Relaxed point defects in AlGa2N3 (Cmc21)

Each is one defect in a periodic cell, named by the atoms that it adds and removes. Nearby atoms may have rearranged, and its site needn't be the most stable one. Unless it was free, the lattice is the bulk crystal's, which may come from another functional.

One N vacancy (Al16Ga32N47, net moment 1 μB), relaxed in r2SCAN:
95
Lattice="0 -10.9287 0 9.4687 5.4644 0 0 -16.3931 10.246" pbc="T T T"
Al 0.026 -4.591 -0.001
Ga 3.166 -4.545 -0.001
Ga 6.296 -4.537 0.002
Ga 1.579 -1.802 0.001
Ga 7.914 -1.814 0.001
Ga 7.905 3.641 0.005
Al 9.459 -4.569 0.063
N 0.061 -6.387 0.645
N 3.213 -6.391 0.611
N 6.285 -6.389 0.607
N 1.546 -3.656 0.604
N 7.928 -3.658 0.623
N 6.284 -0.93 0.604
N 3.176 -0.849 0.583
N 7.945 1.781 0.602
N 0.006 -11.796 0.686
N 4.751 -9.049 0.668
N 4.726 -3.573 0.663
Ga 3.151 -11.822 2.545
Ga 1.475 -9.161 2.511
Al 0.011 -6.39 2.545
Al 4.719 -9.095 2.56
Ga 7.893 -9.13 2.559
Ga 3.158 -6.394 2.565
Ga 6.299 -6.385 2.565
Al 9.456 -6.375 2.585
Ga 1.564 -3.652 2.561
Ga 7.885 -3.654 2.584
Al 4.72 -3.628 2.559
Ga 6.3 -0.918 2.561
N 4.72 -12.787 3.214
N 1.538 -12.731 3.166
N 9.465 -10.083 3.215
N 3.162 -9.979 3.15
N 6.261 -10 3.168
N 1.537 -7.293 3.161
N 4.732 -7.333 3.229
N 7.918 -7.286 3.169
N 3.186 -4.539 3.163
N 6.255 -4.533 3.167
N 7.927 -1.8 3.169
N 9.399 -4.638 3.294
Ga 3.164 -15.481 5.118
Ga 6.302 -15.475 5.122
Al 4.731 -12.755 5.109
Ga 1.567 -12.742 5.122
Ga 7.901 -12.74 5.128
Ga 3.152 -10.002 5.11
Ga 6.3 -10.012 5.124
Al 9.467 -10.037 5.112
Ga 1.564 -7.292 5.118
Al 4.733 -7.299 5.12
Ga 7.898 -7.287 5.126
Al 9.451 -4.573 5.16
N 3.19 -17.333 5.718
N 1.534 -14.598 5.714
N 7.918 -14.585 5.747
N 3.195 -11.853 5.715
N 6.272 -11.861 5.727
N 1.531 -9.133 5.74
N 7.933 -9.138 5.738
N 6.273 -6.398 5.729
N 0.002 -17.256 5.802
N 4.733 -14.52 5.775
N 4.729 -9.062 5.789
N 9.463 -6.342 5.801
Al 0.001 -22.759 7.689
Ga 1.573 -20.043 7.69
Al 4.738 -20.021 7.684
Al 0.012 -17.285 7.7
Ga 3.17 -17.314 7.674
Ga 6.305 -17.308 7.683
Ga 1.582 -14.573 7.665
Al 4.746 -14.554 7.666
Ga 7.903 -14.572 7.697
Ga 3.178 -11.837 7.668
Ga 6.309 -11.842 7.683
Ga 7.913 -9.113 7.697
N 3.208 -15.464 8.239
N 3.201 -20.924 8.291
N 1.546 -18.192 8.294
N 7.93 -18.193 8.295
N 6.277 -15.458 8.289
N 4.741 -12.792 8.347
N 1.551 -12.721 8.251
N 7.937 -12.719 8.299
N 6.282 -9.992 8.292
N 0.004 -20.994 8.354
N 4.736 -18.256 8.351
N 0.028 -15.514 8.404
Ga 1.662 -23.781 10.207
Al 4.748 -23.682 10.243
Al 4.724 -18.19 10.242
Ga 6.306 -15.478 10.243
Ga 3.125 -15.345 10.199
